Tetragonal W8Pd from first principles

This crystal was derived from Ta8Pd (I4/mmm; itself a constructed crystal) by replacing Ta by W.

The geometry is from PBEsol (our DFT code, 420 eV cutoff) under symmetry constraints. Values from the hybrid HSE06 (our DFT code), the machine-learned potential PET-MAD-S 1.6 and the hybrid HISS (our DFT code) follow a separate relaxation.

Computing times, on virtual CPUs of a shared AMD EPYC server
Method | k-points | One run
PBEsol (our DFT code) | 10×10×10 | 80 s on 1 CPU
r2SCAN (our DFT code) | 10×10×10 | 67 s on 1 CPU
OFR2 (VASP) | 10×10×10 | not given
HSE06 (our DFT code) | 10×10×10 | 59 s on 16 CPUs
HISS (our DFT code) | 10×10×10 | 50 s on 16 CPUs
PET-MAD-S 1.6 | n/a | 1.5 s on 1 CPU
One run is the wall time to compute the 9-atom cell from scratch, at fixed geometry with those k-points, plus any analysis of its bands, orbitals and charges, which differs between methods.

HSE06 tends to make a metal's bands too wide and its moments too large, so a GGA is often nearer to measurement. HISS tends to make a metal's bands too wide and its moments too large, so a GGA is often nearer to measurement. HISS is a doubly range-separated hybrid on PBE, with exact exchange only at middle range. The density of states is a broadened average over interpolated bands, and can be 20% or more from the value at the Fermi level itself.

Property | Method and value
Formation energy (eV/atom) | PBEsol gives 0.157, HSE06 gives 0.193, PET-MAD-S 1.6 gives 0.096
Volume per atom (Å³) | PBEsol gives 15.66, HSE06 gives 15.80, PET-MAD-S 1.6 gives 15.90, HISS gives 15.69
Bulk modulus (GPa) | PBEsol gives 301, PET-MAD-S 1.6 gives 250
Density of states at E_F (states/eV per atom) | PBEsol gives 0.84, HSE06 gives 0.58, HISS gives 0.49
Shear modulus (GPa) | PBEsol gives 100, PET-MAD-S 1.6 gives 110
Debye temperature from elasticity (K) | PBEsol gives 310, PET-MAD-S 1.6 gives 325
Highest phonon at Γ (cm⁻¹) | PBEsol gives 205, PET-MAD-S 1.6 gives 210

It has no band gap in PBEsol, and the states at the Fermi level are mainly W d. It has none in HSE06 or HISS either. The force field EAM disagrees on the shear modulus, giving 138 GPa.

At 0 K, PBEsol finds no imaginary vibration at the zone centre. In PBEsol it is unstable against its elements.

The crystal is tetragonal (I4/mmm). Its primitive cell in POSCAR format:
W8Pd
1.0
0 0 -3.1826
4.7058 -4.7058 -1.5913
-4.7058 -4.7058 1.5913
Pd W
1 8
Direct
0 0 0
0.6699 0 0.3398
0.3301 0 0.6602
0.3301 0.3398 0
0.6699 0.6602 0
0.6683 0.3317 0.6683
0.3317 0.6683 0.3317
0 0.6683 0.6683
0 0.3317 0.3317